Relaxed structures: Fm-3m YB12(111) on R-3 Te4O9(0001)

3 cells of YB12(111) on 1 of Te4O9(0001), with [1-21] along [11-20]; the film is strained by +1.4% and +1.4% in the plane and −0.1% along its normal. The learned potential PET-MAD placed the film on the substrate, for up to three pairs of terminations. DFT then relaxed up to 6 Å on each side of the interface, with the rest of the substrate held and the rest of the film rigid, and the same atoms of each slab alone.

The interface (108 B, 72 O, 32 Te and 9 Y atoms), relaxed in r2SCAN+rVV10:
221
Lattice="9.2981 0 0 -4.649 8.0524 0 0 0 44.8" pbc="T T F"
O 1.53 0.21 7.088
O 8.354 1.224 7.092
O 4.066 6.623 7.09
Te 3.478 0.423 7.365
Te 7.194 2.804 7.368
Te 3.279 4.831 7.366
O -0.548 3.93 7.496
O 1.523 5.611 7.492
O -0.976 6.564 7.495
O 5.541 0.715 7.88
O 2.498 2.897 7.876
O 5.911 4.444 7.881
Te 0.001 0.003 8.211
Te 0.001 5.372 8.702
O 3.242 0.77 9.225
O 7.009 2.426 9.228
O 3.695 4.864 9.225
O 0.484 1.473 9.415
O -3.614 6.903 9.413
O 3.138 7.741 9.419
Te 6.106 0.572 9.697
Te 2.091 2.484 9.695
Te 5.755 5.006 9.698
O 0.901 4.12 9.833
O -1.53 5.22 9.836
O 0.635 6.774 9.836
O 4.01 1.288 11.981
O 6.178 2.829 11.981
O 3.759 3.936 11.981
Te -1.124 3.078 12.148
Te 2.545 5.54 12.148
Te -1.421 7.487 12.148
O 1.516 0.257 12.353
O 8.317 1.185 12.353
O 4.113 6.611 12.353
O 0.93 3.285 12.651
O -2.269 5.605 12.651
O 1.339 7.215 12.651
Te 4.649 2.684 13.098
Te 0 0 13.535
O -1.339 3.522 13.981
O 2.269 5.132 13.981
O -0.93 7.451 13.981
O 5.63 1.499 14.279
O 3.132 2.427 14.279
O 5.185 4.126 14.279
Te 1.421 3.25 14.485
Te -2.545 5.197 14.485
Te 1.124 7.658 14.485
O 0.639 1.396 14.651
O -3.759 6.801 14.651
O 3.12 7.908 14.651
O -0.639 3.972 16.794
O 1.529 5.513 16.794
O -0.89 6.62 16.794
Te 2.545 0.172 16.96
Te 7.877 2.118 16.96
Te 3.525 5.762 16.96
O 4.113 1.242 17.166
O 6.165 2.941 17.166
O 3.668 3.869 17.166
O 7.029 0.236 17.464
O 1.339 1.847 17.464
O 5.579 5.969 17.464
Te 0 5.368 17.91
Te 4.649 2.684 18.347
O -0.93 2.083 18.794
O 3.31 6.206 18.794
O -2.38 7.816 18.794
O 0.981 4.183 19.092
O -1.517 5.111 19.092
O 0.536 6.81 19.092
Te 1.124 2.29 19.297
Te -3.228 5.934 19.297
Te 2.104 7.881 19.297
O 5.539 1.433 19.464
O 3.12 2.539 19.464
O 5.288 4.08 19.464
O -0.835 6.918 21.504
O 8.328 1.141 21.571
Te 7.264 2.896 21.74
O 1.62 0.224 21.781
O -0.211 3.58 21.814
O 1.494 5.696 21.811
O 4.137 6.56 21.797
Te 3.566 0.697 21.969
Te 3.144 4.831 21.988
O -2.224 4.9 22.041
Te -0.379 5.387 22.639
O 5.607 0.42 22.67
O 2.162 3.022 22.691
Te 0.002 0.069 22.785
O 6.919 2.589 23.611
O 3.362 0.965 23.862
O 3.416 4.875 23.88
Te 5.784 0.836 24.495
Te 5.74 4.834 24.512
Te 2.27 2.9 24.563
O 7.519 0.059 24.875
O 0.848 1.619 24.854
O 0.967 4.28 24.893
O -3.775 6.737 24.966
O 0.274 7.203 25.024
O -1.631 4.883 25.121
B 8.208 0.193 26.218
B 0.482 1.116 26.215
B 0.653 4.763 26.244
B 5.108 3.811 26.338
B -1.096 5.406 26.335
B 0.453 6.5 26.287
B -4.159 7.325 26.265
B 5.155 2.089 26.389
B 3.646 2.901 26.407
Y 3.088 0.162 26.987
Y -1.569 2.907 27.009
Y 3.095 5.614 27.022
B 7.233 0.191 27.63
B 0.965 1.988 27.611
B 1.001 3.819 27.624
B 5.694 1.099 27.661
B 2.53 2.869 27.676
B 5.654 4.699 27.696
B -2.075 5.578 27.678
B -3.635 6.504 27.657
B 0.963 7.365 27.663
B 1.527 1.091 29.094
B 4.605 1.09 29.1
B 7.737 1.106 29.106
B -0.058 1.99 29.089
B 3.099 1.965 29.109
B 6.178 2.021 29.113
B -0.046 3.789 29.092
B 3.095 3.795 29.121
B 6.188 3.76 29.116
B -1.554 4.662 29.127
B 1.538 4.702 29.095
B 4.606 4.666 29.136
B 1.548 6.449 29.088
B -1.557 6.486 29.122
B 4.617 6.476 29.119
B -0.042 7.342 29.147
B 3.103 7.341 29.1
B -3.113 7.405 29.107
B 5.135 0.215 30.578
B 6.695 1.114 30.574
B 2.054 1.989 30.566
B 0.479 2.884 30.557
B 2.04 3.8 30.571
B -2.614 4.672 30.581
B 5.126 5.578 30.581
B -2.611 6.49 30.574
B 2.051 7.352 30.564
Y -0.029 0.211 31.258
Y 4.62 2.895 31.258
Y -0.029 5.579 31.258
B 4.114 0.213 31.954
B 2.546 1.11 31.957
B 7.203 1.989 31.958
B -0.535 2.897 31.954
B -2.103 3.794 31.957
B 2.554 4.673 31.958
B 4.114 5.581 31.954
B 2.546 6.479 31.957
B -2.095 7.357 31.958
B 1.5 1.116 33.417
B 4.638 1.119 33.416
B 7.72 1.083 33.421
B -0.012 1.992 33.42
B 3.068 2.018 33.418
B 6.152 1.991 33.414
B -0.011 3.803 33.416
B 3.071 3.767 33.421
B 6.149 3.8 33.417
B -1.581 4.702 33.418
B 1.503 4.676 33.414
B 4.637 4.676 33.42
B -1.578 6.451 33.421
B 1.5 6.484 33.417
B 4.638 6.487 33.416
B -3.146 7.36 33.414
B -0.012 7.361 33.42
B 3.068 7.386 33.418
B 2.052 0.213 34.847
B 6.701 2.897 34.847
B 2.052 5.581 34.847
B 3.61 1.099 34.885
B -1.049 1.992 34.893
B -1.04 3.784 34.885
B 3.6 4.676 34.893
B 3.609 6.468 34.885
B -1.049 7.36 34.893
Y 6.138 0.212 35.525
Y 1.489 2.896 35.525
Y -3.161 5.58 35.525
B 1.006 0.212 36.184
B 5.655 2.896 36.184
B 1.006 5.581 36.184
B -0.501 1.116 36.297
B 4.164 1.971 36.287
B 4.148 3.8 36.297
B -0.485 4.656 36.287
B -0.501 6.484 36.297
B 4.164 7.34 36.287
B 1.181 1.2 37.596
B 5.832 1.917 37.612
B 5.83 3.884 37.596
B 1.183 4.601 37.612
B 1.181 6.568 37.596
B -3.466 7.286 37.612
B 7.461 1.103 37.677
B 2.832 2.034 37.657
B 2.812 3.787 37.677
B -1.817 4.718 37.657
B -1.837 6.471 37.677
B 2.832 7.402 37.657
B 4.316 1.089 37.887
B -0.328 2.028 37.884
B -0.333 3.773 37.887
B 4.321 4.712 37.884
B 4.316 6.457 37.887
B -0.328 7.396 37.884

The strained slab of Fm-3m YB12(111) alone (108 B and 9 Y atoms), relaxed in r2SCAN+rVV10:
117
Lattice="9.2981 0 0 -4.649 8.0524 0 0 0 25.6" pbc="T T F"
B 8.393 0.011 7.089
B 0.486 0.82 7.105
B 5.128 1.901 7.076
B 3.742 2.696 7.09
B 5.133 3.505 7.105
B 0.48 4.583 7.077
B -0.906 5.377 7.089
B 0.485 6.186 7.104
B -4.167 7.269 7.077
Y 3.125 0.018 7.555
Y -1.524 2.703 7.555
Y 3.125 5.387 7.554
B 7.234 0.03 8.273
B 5.716 0.904 8.263
B 1.06 1.833 8.278
B 2.585 2.716 8.275
B 1.066 3.588 8.266
B 5.704 4.52 8.277
B -2.064 5.393 8.274
B -3.578 6.275 8.265
B 1.059 7.202 8.275
B 1.586 0.892 9.722
B 4.654 0.911 9.715
B 7.789 0.923 9.735
B 0.005 1.8 9.737
B 3.135 1.785 9.715
B 6.237 1.825 9.716
B 0.006 3.596 9.718
B 3.141 3.606 9.739
B 6.24 3.576 9.716
B -1.511 4.473 9.72
B 1.588 4.509 9.717
B 4.657 4.481 9.742
B -1.511 6.294 9.733
B 1.588 6.26 9.719
B 4.653 6.276 9.712
B -3.065 7.193 9.722
B 0.006 7.168 9.736
B 3.136 7.154 9.714
B 5.176 0.025 11.188
B 6.741 0.929 11.19
B 2.098 1.802 11.186
B 0.527 2.708 11.189
B 2.091 3.614 11.191
B -2.555 4.483 11.186
B 5.176 5.396 11.188
B -2.554 6.296 11.191
B 2.097 7.169 11.185
Y 0.021 0.024 11.875
Y 4.67 2.708 11.875
Y 0.021 5.392 11.875
B 4.164 0.026 12.57
B 2.596 0.924 12.573
B 7.253 1.802 12.574
B -0.485 2.71 12.57
B -2.053 3.608 12.573
B 2.604 4.487 12.574
B 4.164 5.394 12.57
B 2.596 6.292 12.573
B -2.045 7.171 12.574
B 1.55 0.929 14.033
B 4.688 0.932 14.032
B 7.77 0.896 14.037
B 0.038 1.806 14.036
B 3.118 1.831 14.035
B 6.202 1.805 14.031
B 0.039 3.616 14.032
B 3.121 3.58 14.037
B 6.199 3.613 14.033
B -1.531 4.515 14.035
B 1.553 4.489 14.031
B 4.687 4.49 14.036
B -1.528 6.265 14.037
B 1.55 6.298 14.033
B 4.688 6.3 14.032
B -3.096 7.173 14.031
B 0.038 7.174 14.036
B 3.118 7.199 14.035
B 2.102 0.026 15.463
B 3.659 0.913 15.502
B -0.999 1.805 15.509
B 6.751 2.711 15.463
B -0.99 3.597 15.502
B 3.65 4.49 15.509
B 2.102 5.395 15.463
B 3.659 6.281 15.502
B -0.999 7.174 15.509
Y 6.187 0.025 16.141
Y 1.538 2.71 16.141
Y -3.111 5.394 16.141
B 1.056 0.026 16.8
B 5.705 2.71 16.8
B 1.056 5.394 16.8
B -0.451 0.929 16.913
B 4.214 1.785 16.903
B 4.198 3.613 16.913
B -0.435 4.469 16.903
B -0.451 6.297 16.913
B 4.214 7.153 16.903
B 1.23 1.013 18.212
B 5.882 1.731 18.229
B 5.879 3.697 18.212
B 1.233 4.415 18.229
B 1.23 6.381 18.212
B -3.416 7.099 18.229
B 7.511 0.916 18.293
B 2.882 1.847 18.273
B 2.862 3.6 18.293
B -1.768 4.531 18.273
B -1.787 6.284 18.293
B 2.882 7.215 18.273
B 4.366 0.902 18.503
B -0.278 1.841 18.5
B -0.283 3.586 18.503
B 4.371 4.525 18.5
B 4.366 6.27 18.503
B -0.278 7.209 18.5

The interface (108 B, 72 O, 32 Te and 9 Y atoms), relaxed in r2SCAN+rVV10:
221
Lattice="9.2981 0 0 -4.649 8.0524 0 0 0 44.8" pbc="T T F"
O 1.53 0.21 6.845
O 8.354 1.224 6.849
O 4.066 6.623 6.847
Te 3.478 0.423 7.122
Te 7.194 2.804 7.125
Te 3.279 4.831 7.122
O 1.523 5.611 7.249
O -0.548 3.93 7.253
O -0.976 6.564 7.252
O 5.541 0.715 7.637
O 2.498 2.897 7.633
O 5.911 4.444 7.637
Te 0.001 0.003 7.968
Te 0.001 5.372 8.459
O 3.242 0.77 8.981
O 7.009 2.426 8.985
O 3.695 4.864 8.982
O 0.484 1.473 9.171
O -3.614 6.903 9.169
O 3.138 7.741 9.175
Te 6.106 0.572 9.454
Te 2.091 2.484 9.452
Te 5.755 5.006 9.454
O 0.901 4.12 9.589
O -1.53 5.22 9.593
O 0.635 6.774 9.593
O 4.01 1.288 11.738
O 6.178 2.829 11.738
O 3.759 3.936 11.738
Te -1.124 3.078 11.904
Te 2.545 5.54 11.904
Te -1.421 7.487 11.904
O 1.516 0.257 12.11
O 8.317 1.185 12.11
O 4.113 6.611 12.11
O 0.93 3.285 12.408
O -2.269 5.605 12.408
O 1.339 7.215 12.408
Te 4.649 2.684 12.854
Te 0 0 13.291
O -1.339 3.522 13.738
O 2.269 5.132 13.738
O -0.93 7.451 13.738
O 5.63 1.499 14.036
O 3.132 2.427 14.036
O 5.185 4.126 14.036
Te 1.421 3.25 14.242
Te -2.545 5.197 14.242
Te 1.124 7.658 14.242
O 0.639 1.396 14.408
O -3.759 6.801 14.408
O 3.12 7.908 14.408
O -0.639 3.972 16.55
O 1.529 5.513 16.55
O -0.89 6.62 16.55
Te 2.545 0.172 16.717
Te 7.877 2.118 16.717
Te 3.525 5.762 16.717
O 4.113 1.242 16.922
O 6.165 2.941 16.922
O 3.668 3.869 16.922
O 7.029 0.236 17.22
O 1.339 1.847 17.22
O 5.579 5.969 17.22
Te 0 5.368 17.667
Te 4.649 2.684 18.104
O -0.93 2.083 18.55
O 3.31 6.206 18.55
O -2.38 7.816 18.55
O 0.981 4.183 18.848
O -1.517 5.111 18.848
O 0.536 6.81 18.848
Te 1.124 2.29 19.054
Te -3.228 5.934 19.054
Te 2.104 7.881 19.054
O 5.539 1.433 19.22
O 3.12 2.539 19.22
O 5.288 4.08 19.22
O 1.671 0.237 21.391
O 8.424 1.292 21.393
Te 7.001 2.815 21.533
O 4.107 6.655 21.514
O -0.806 4.045 21.588
Te 3.578 0.675 21.718
Te 3.653 4.549 21.804
O -0.603 6.722 21.839
O 5.653 4.244 22.14
O 1.635 5.136 22.195
O 5.741 0.965 22.261
O 3.227 2.648 22.252
Te 0.094 0.079 22.477
Te -0.075 5.257 22.873
O 0.708 1.621 23.528
O 7.215 2.641 23.525
O 3.388 0.462 23.673
O -3.567 7.015 23.705
O 3.72 4.929 23.773
O 3.25 7.924 23.797
Te 6.408 0.976 24.058
Te 5.48 5.25 24.519
Te 2.322 1.943 24.569
O 1.059 3.748 25.393
O 0.835 6.62 25.52
O -1.539 5.266 25.765
B 1.976 4.38 26.33
B 1.914 6.11 26.293
B 0.007 7.316 26.402
B 1.732 0.843 26.521
B 0.307 3.402 26.602
B 6.438 1.695 26.663
B 5.918 3.257 26.708
B 4.757 6.18 26.662
B -3.218 7.253 26.7
B 0.228 1.679 26.801
B 4.801 4.436 26.795
B -1.02 4.514 26.798
B -1.415 6.295 26.819
B 7.959 0.893 26.938
B 4.942 0.834 26.989
B 3.34 3.5 26.985
B 3.204 7.068 26.983
B 3.329 1.62 27.094
B 1.691 3.573 28.11
B -3.005 6.195 28.071
B 1.744 1.642 28.157
B 6.238 4.317 28.152
B 1.745 7.092 28.212
B 6.288 0.849 28.266
B -1.504 5.256 28.275
B 3.133 2.673 28.426
B 3.164 7.992 28.38
Y -0.989 2.656 28.91
Y 3.701 5.283 29.011
Y -0.96 7.942 29.005
B 1.186 0.814 29.594
B 5.777 3.534 29.626
B 1.147 4.406 29.58
B -0.45 5.29 29.641
B 1.127 6.191 29.578
B -3.501 7.073 29.582
B 5.8 1.746 29.651
B 4.237 2.619 29.689
B 4.264 8.006 29.662
B 2.189 0.834 31.082
B 5.267 0.802 31.084
B 8.348 0.837 31.088
B 0.62 1.738 31.087
B 3.702 1.708 31.081
B 6.832 1.709 31.085
B 0.618 3.486 31.084
B 3.699 3.521 31.088
B 6.838 3.518 31.082
B -0.947 4.392 31.081
B 2.183 4.393 31.085
B 5.27 4.422 31.087
B -0.95 6.205 31.088
B 2.189 6.202 31.082
B 5.267 6.17 31.084
B -2.467 7.077 31.085
B 0.62 7.106 31.087
B 3.702 7.077 31.081
B 0.095 0.832 32.548
B 4.749 1.711 32.544
B 6.31 2.619 32.547
B 4.744 3.517 32.548
B 0.1 4.395 32.544
B 1.661 5.303 32.547
B 0.095 6.201 32.548
B 4.749 7.079 32.544
B -2.988 7.987 32.547
Y 2.169 2.615 33.243
Y -2.48 5.299 33.243
Y 2.169 7.983 33.243
B 4.24 0.831 33.922
B -0.414 1.713 33.927
B 7.327 2.621 33.927
B -0.409 3.515 33.922
B 4.235 4.397 33.927
B 2.678 5.305 33.927
B 4.24 6.199 33.922
B -0.414 7.081 33.927
B -1.971 7.989 33.927
B 2.141 0.83 35.386
B 5.288 0.835 35.374
B 8.367 0.797 35.378
B 0.632 1.701 35.384
B 3.717 1.739 35.38
B 6.796 1.706 35.375
B 0.639 3.519 35.374
B 3.718 3.481 35.378
B 6.79 3.514 35.386
B -0.932 4.423 35.38
B 2.147 4.39 35.375
B 5.281 4.386 35.384
B -0.931 6.165 35.378
B 2.141 6.199 35.386
B 5.288 6.203 35.374
B -2.502 7.074 35.375
B 0.632 7.07 35.384
B 3.717 7.107 35.38
B 3.209 0.804 36.839
B 7.867 1.74 36.831
B 0.077 2.624 36.836
B -1.44 3.488 36.839
B 3.218 4.424 36.831
B 4.726 5.309 36.836
B 3.209 6.172 36.839
B -1.431 7.108 36.831
B 0.077 7.993 36.836
Y 5.263 2.612 37.514
Y 0.614 5.296 37.514
Y -4.035 7.98 37.514
B 7.284 0.728 38.012
B 2.624 1.815 38.022
B 1.243 2.622 38.019
B 2.635 3.412 38.012
B -2.025 4.499 38.022
B 5.892 5.306 38.019
B -2.014 6.096 38.012
B 2.624 7.183 38.022
B 1.243 7.99 38.019

The strained slab of Fm-3m YB12(111) alone (108 B and 9 Y atoms), relaxed in r2SCAN+rVV10:
117
Lattice="9.2981 0 0 -4.649 8.0524 0 0 0 25.6" pbc="T T F"
B 0.532 3.565 7.146
B -0.93 4.408 7.144
B 5.304 0.635 7.24
B 0.665 1.936 7.247
B 3.444 3.528 7.24
B 6.894 3.704 7.244
B 2.105 4.462 7.153
B -0.935 6.218 7.153
B 2.093 6.152 7.161
B -2.415 6.91 7.244
B 0.533 7.053 7.16
B 3.447 7.077 7.245
B 8.992 0.373 7.421
B 1.362 0.478 7.399
B 6.026 2.084 7.418
B 4.358 2.194 7.396
B 5.284 3.582 7.398
B -4.028 7.036 7.398
B 1.629 3.434 8.617
B -1.588 5.297 8.616
B 1.633 7.153 8.637
B 7.818 0.077 8.732
B 6.354 0.919 8.731
B 1.718 1.619 8.737
B 3.176 2.472 8.724
B 6.096 4.46 8.737
B -3.199 6.148 8.725
Y -0.981 2.63 9.399
Y 3.631 5.303 9.406
Y -0.968 7.962 9.406
B 1.115 0.8 10.123
B 5.755 1.742 10.124
B 4.179 2.576 10.12
B 5.69 3.528 10.123
B 1.085 4.375 10.05
B -0.502 5.296 10.05
B 1.093 6.217 10.05
B -3.613 7.068 10.121
B 4.181 8.025 10.125
B 2.13 0.829 11.552
B 5.207 0.797 11.554
B 8.289 0.832 11.557
B 0.561 1.733 11.557
B 3.642 1.704 11.551
B 6.772 1.704 11.555
B 0.558 3.481 11.554
B 3.64 3.516 11.557
B 6.779 3.513 11.552
B -1.007 4.388 11.551
B 2.123 4.388 11.555
B 5.21 4.418 11.557
B -1.009 6.2 11.557
B 2.13 6.197 11.552
B 5.207 6.165 11.554
B -2.526 7.072 11.555
B 0.561 7.102 11.557
B 3.642 7.072 11.551
B 0.035 0.828 13.018
B 4.689 1.706 13.014
B 6.251 2.614 13.017
B 4.684 3.512 13.018
B 0.04 4.39 13.014
B 1.602 5.298 13.017
B 0.035 6.196 13.018
B 4.689 7.074 13.014
B -3.047 7.982 13.017
Y 2.109 2.61 13.713
Y -2.54 5.294 13.713
Y 2.109 7.978 13.713
B 4.181 0.826 14.392
B -0.474 1.708 14.397
B 7.267 2.616 14.397
B -0.468 3.51 14.392
B 4.175 4.392 14.397
B 2.618 5.3 14.397
B 4.181 6.195 14.392
B -0.474 7.076 14.397
B -2.031 7.984 14.397
B 5.229 0.83 15.844
B 8.307 0.792 15.848
B 3.658 1.734 15.849
B 6.737 1.701 15.845
B 0.579 3.514 15.844
B 3.658 3.476 15.848
B -0.991 4.418 15.849
B 2.088 4.385 15.845
B -0.991 6.16 15.848
B 5.228 6.199 15.844
B -2.561 7.069 15.845
B 3.658 7.102 15.849
B 2.082 0.825 15.856
B 0.572 1.697 15.854
B 6.731 3.51 15.856
B 5.221 4.381 15.854
B 2.082 6.194 15.856
B 0.572 7.065 15.854
B 3.15 0.799 17.309
B 7.807 1.735 17.301
B 0.017 2.62 17.306
B -1.499 3.483 17.309
B 3.158 4.419 17.301
B 4.666 5.304 17.306
B 3.15 6.167 17.309
B -1.491 7.104 17.301
B 0.017 7.988 17.306
Y 5.203 2.607 17.984
Y 0.554 5.292 17.984
Y -4.095 7.976 17.984
B 7.224 0.723 18.482
B 2.565 1.81 18.491
B 1.184 2.617 18.489
B 2.575 3.407 18.482
B -2.084 4.494 18.491
B 5.833 5.301 18.489
B -2.074 6.091 18.482
B 2.565 7.178 18.491
B 1.184 7.985 18.489
